Relaxed structures from a DFT study of the etch step (*Si)2(*SiCl)Si• + BCl3(g) → (*Si)2(*SiCl)SiCl + BCl2(g) (the dangling bond taking Cl from BCl3) on Si(100)-(2×1), with one Cl on each dimer atom

They can include metastable forms and reference structures, such as a clean host or a free molecule. Learned potentials proposed many of the starting structures, and made any amorphous part.

A slab (BCl10H16Si56, net moment 1 μB), relaxed in r2SCAN+rVV10 with the first 32 atoms held:
83
Lattice="10.8715 0 0 0 10.8715 0 0 0 27.5" pbc="T T F"
H 0.805 0.805 6.004
H 6.24 0.804 6
H 1.913 1.913 6.004
H 7.35 1.914 6
H 3.523 3.523 6.004
H 8.958 3.522 6
H 4.63 4.63 6.004
H 10.068 4.632 6
H 0.804 6.24 6
H 6.241 6.241 6.004
H 1.914 7.35 6
H 7.348 7.348 6.004
H 3.522 8.958 6
H 8.959 8.959 6.004
H 4.632 10.068 6
H 10.066 10.066 6.004
Si 0 0 6.927
Si 5.436 0 6.927
Si 2.718 2.718 6.927
Si 8.154 2.718 6.927
Si 0 5.436 6.927
Si 5.436 5.436 6.927
Si 2.718 8.154 6.927
Si 8.154 8.154 6.927
Si 4.077 1.359 8.286
Si 9.513 1.359 8.286
Si 1.359 4.077 8.286
Si 6.795 4.077 8.286
Si 4.077 6.795 8.286
Si 9.513 6.795 8.286
Si 1.359 9.513 8.286
Si 6.795 9.513 8.286
Si 8.131 0.023 9.644
Si 5.455 2.698 9.644
Si 10.851 2.738 9.641
Si 8.178 5.413 9.642
Si 2.696 5.458 9.642
Si 0.019 8.134 9.644
Si 5.415 8.175 9.641
Si 2.741 10.847 9.642
Si 1.357 1.355 10.919
Si 4.075 4.079 10.925
Si 6.798 6.796 10.919
Si 9.51 9.515 10.926
Si 6.793 1.36 11.079
Si 9.515 4.074 11.077
Si 1.357 6.796 11.075
Si 4.08 9.51 11.077
Si 10.869 0.005 12.247
Si 2.713 2.718 12.241
Si 5.435 5.441 12.241
Si 8.149 8.156 12.247
Si 5.435 0 12.476
Si 8.153 2.719 12.476
Si 0 5.437 12.472
Si 2.717 8.154 12.472
Si 9.576 1.296 13.734
Si 4.005 1.425 13.719
Si 1.425 4.016 13.723
Si 6.729 4.149 13.719
Si 4.138 6.729 13.723
Si 9.444 6.858 13.722
Si 6.858 9.449 13.734
Si 1.296 9.581 13.722
Si 2.211 0.508 14.938
Si 0.504 2.223 14.938
Si 4.932 3.222 14.923
Si 3.236 4.918 14.9
Si 7.646 5.943 14.938
Si 5.931 7.65 14.938
Si 10.372 8.653 14.927
Si 8.662 10.364 14.943
Cl 5.487 2.666 16.833
Cl 2.708 0.018 16.877
Cl 0.045 2.751 16.876
Cl 8.136 5.445 16.877
Cl 0.015 8.138 16.858
Cl 5.402 8.109 16.876
Cl 8.184 10.841 16.889
Cl 2.305 5.845 18.346
B 3.414 4.739 19.119
Cl 2.893 3.127 19.502
Cl 5.026 5.263 19.499

A slab (BCl10H16Si56, net moment 1 μB), relaxed in r2SCAN+rVV10 with the first 32 atoms held:
83
Lattice="10.8715 0 0 0 10.8715 0 0 0 27.5" pbc="T T F"
H 0.805 0.805 6.004
H 6.24 0.804 6
H 1.913 1.913 6.004
H 7.35 1.914 6
H 3.523 3.523 6.004
H 8.958 3.522 6
H 4.63 4.63 6.004
H 10.068 4.632 6
H 0.804 6.24 6
H 6.241 6.241 6.004
H 1.914 7.35 6
H 7.348 7.348 6.004
H 3.522 8.958 6
H 8.959 8.959 6.004
H 4.632 10.068 6
H 10.066 10.066 6.004
Si 0 0 6.927
Si 5.436 0 6.927
Si 2.718 2.718 6.927
Si 8.154 2.718 6.927
Si 0 5.436 6.927
Si 5.436 5.436 6.927
Si 2.718 8.154 6.927
Si 8.154 8.154 6.927
Si 4.077 1.359 8.286
Si 9.513 1.359 8.286
Si 1.359 4.077 8.286
Si 6.795 4.077 8.286
Si 4.077 6.795 8.286
Si 9.513 6.795 8.286
Si 1.359 9.513 8.286
Si 6.795 9.513 8.286
Si 8.13 0.024 9.643
Si 5.454 2.7 9.645
Si 10.851 2.738 9.642
Si 8.177 5.413 9.641
Si 2.697 5.457 9.644
Si 0.021 8.133 9.642
Si 5.416 8.174 9.642
Si 2.742 10.846 9.642
Si 1.36 1.355 10.919
Si 4.075 4.08 10.93
Si 6.797 6.794 10.92
Si 9.511 9.514 10.921
Si 6.791 1.361 11.079
Si 9.512 4.073 11.076
Si 1.358 6.797 11.076
Si 4.08 9.512 11.079
Si 10.87 0.002 12.242
Si 2.716 2.716 12.244
Si 5.435 5.441 12.249
Si 8.151 8.156 12.241
Si 5.434 0.003 12.48
Si 8.148 2.72 12.478
Si 10.869 5.437 12.468
Si 2.717 8.155 12.473
Si 9.572 1.29 13.725
Si 4.007 1.429 13.731
Si 1.422 4.017 13.716
Si 6.724 4.146 13.731
Si 4.134 6.731 13.73
Si 9.443 6.86 13.717
Si 6.863 9.449 13.729
Si 1.294 9.582 13.721
Si 2.207 0.509 14.939
Si 0.498 2.222 14.923
Si 4.922 3.231 14.944
Si 3.223 4.922 14.904
Si 7.649 5.943 14.938
Si 5.935 7.652 14.935
Si 10.378 8.645 14.932
Si 8.666 10.358 14.946
Cl 0.044 8.102 16.847
Cl 2.688 0.024 16.883
Cl 5.448 2.711 16.869
Cl 0.008 2.755 16.855
Cl 8.153 5.456 16.876
Cl 5.435 8.15 16.874
Cl 8.182 10.851 16.886
Cl 3.025 6.043 18.407
B 1.955 4.869 19.13
Cl 2.543 3.276 19.494
Cl 0.31 5.309 19.481

A slab (BCl10H16Si56, net moment 1 μB), relaxed in r2SCAN+rVV10 with the first 32 atoms held:
83
Lattice="10.8715 0 0 0 10.8715 0 0 0 27.5" pbc="T T F"
H 0.805 0.805 6.004
H 6.24 0.804 6
H 1.913 1.913 6.004
H 7.35 1.914 6
H 3.523 3.523 6.004
H 8.958 3.522 6
H 4.63 4.63 6.004
H 10.068 4.632 6
H 0.804 6.24 6
H 6.241 6.241 6.004
H 1.914 7.35 6
H 7.348 7.348 6.004
H 3.522 8.958 6
H 8.959 8.959 6.004
H 4.632 10.068 6
H 10.066 10.066 6.004
Si 0 0 6.927
Si 5.436 0 6.927
Si 2.718 2.718 6.927
Si 8.154 2.718 6.927
Si 0 5.436 6.927
Si 5.436 5.436 6.927
Si 2.718 8.154 6.927
Si 8.154 8.154 6.927
Si 4.077 1.359 8.286
Si 9.513 1.359 8.286
Si 1.359 4.077 8.286
Si 6.795 4.077 8.286
Si 4.077 6.795 8.286
Si 9.513 6.795 8.286
Si 1.359 9.513 8.286
Si 6.795 9.513 8.286
Si 8.131 0.023 9.644
Si 5.455 2.699 9.645
Si 10.851 2.738 9.642
Si 8.178 5.413 9.641
Si 2.696 5.458 9.643
Si 0.019 8.135 9.644
Si 5.416 8.174 9.641
Si 2.741 10.847 9.641
Si 1.359 1.355 10.918
Si 4.074 4.08 10.927
Si 6.799 6.795 10.918
Si 9.51 9.515 10.927
Si 6.793 1.361 11.079
Si 9.514 4.074 11.076
Si 1.357 6.796 11.076
Si 4.08 9.511 11.076
Si 10.87 0.005 12.247
Si 2.712 2.718 12.242
Si 5.436 5.441 12.242
Si 8.149 8.156 12.247
Si 5.434 0 12.477
Si 8.153 2.72 12.477
Si 10.87 5.437 12.472
Si 2.717 8.155 12.471
Si 9.577 1.297 13.734
Si 4.005 1.426 13.721
Si 1.423 4.016 13.722
Si 6.728 4.149 13.721
Si 4.137 6.731 13.722
Si 9.443 6.859 13.723
Si 6.857 9.449 13.734
Si 1.295 9.582 13.722
Si 2.211 0.508 14.939
Si 0.505 2.224 14.94
Si 4.926 3.227 14.925
Si 3.232 4.922 14.897
Si 7.645 5.943 14.939
Si 5.929 7.649 14.94
Si 10.372 8.653 14.929
Si 8.661 10.365 14.943
Cl 5.468 2.686 16.843
Cl 2.709 0.016 16.877
Cl 0.05 2.751 16.88
Cl 8.137 5.445 16.877
Cl 0.018 8.136 16.859
Cl 5.401 8.105 16.879
Cl 8.177 10.849 16.886
Cl 2.34 5.816 18.366
B 3.436 4.719 19.169
Cl 2.907 3.112 19.564
Cl 5.043 5.246 19.567

A slab (Cl8H16Si56), relaxed in r2SCAN+rVV10 with the first 32 atoms held:
80
Lattice="10.8715 0 0 0 10.8715 0 0 0 27.5" pbc="T T F"
H 0.805 0.805 6.004
H 6.24 0.804 6
H 1.913 1.913 6.004
H 7.35 1.914 6
H 3.523 3.523 6.004
H 8.958 3.522 6
H 4.63 4.63 6.004
H 10.068 4.632 6
H 0.804 6.24 6
H 6.241 6.241 6.004
H 1.914 7.35 6
H 7.348 7.348 6.004
H 3.522 8.958 6
H 8.959 8.959 6.004
H 4.632 10.068 6
H 10.066 10.066 6.004
Si 0 0 6.927
Si 5.436 0 6.927
Si 2.718 2.718 6.927
Si 8.154 2.718 6.927
Si 0 5.436 6.927
Si 5.436 5.436 6.927
Si 2.718 8.154 6.927
Si 8.154 8.154 6.927
Si 4.077 1.359 8.286
Si 9.513 1.359 8.286
Si 1.359 4.077 8.286
Si 6.795 4.077 8.286
Si 4.077 6.795 8.286
Si 9.513 6.795 8.286
Si 1.359 9.513 8.286
Si 6.795 9.513 8.286
Si 8.132 0.022 9.643
Si 5.457 2.696 9.642
Si 10.85 2.74 9.643
Si 8.175 5.414 9.642
Si 2.696 5.458 9.642
Si 0.022 8.132 9.643
Si 5.414 8.176 9.643
Si 2.739 10.85 9.643
Si 1.358 1.359 10.922
Si 4.076 4.077 10.922
Si 6.794 6.794 10.922
Si 9.512 9.513 10.922
Si 6.794 1.359 11.077
Si 9.512 4.077 11.077
Si 1.358 6.795 11.077
Si 4.076 9.512 11.077
Si -0.001 0 12.244
Si 2.717 2.718 12.244
Si 5.435 5.435 12.244
Si 8.153 8.153 12.244
Si 5.435 0 12.473
Si 8.153 2.718 12.474
Si -0.001 5.436 12.474
Si 2.717 8.154 12.474
Si 9.578 1.294 13.724
Si 4.011 1.424 13.724
Si 1.424 4.011 13.725
Si 6.729 4.142 13.725
Si 4.141 6.729 13.724
Si 9.446 6.86 13.725
Si 6.859 9.447 13.724
Si 1.292 9.578 13.725
Si 2.213 0.504 14.936
Si 0.502 2.215 14.938
Si 4.931 3.221 14.937
Si 3.22 4.933 14.938
Si 7.65 5.939 14.939
Si 5.939 7.65 14.937
Si 10.367 8.657 14.938
Si 8.656 10.368 14.936
Cl 2.709 0.008 16.872
Cl 0.006 2.711 16.874
Cl 5.428 2.727 16.872
Cl 2.723 5.43 16.873
Cl 8.145 5.441 16.874
Cl 5.442 8.144 16.872
Cl 10.863 8.159 16.873
Cl 8.158 10.864 16.871
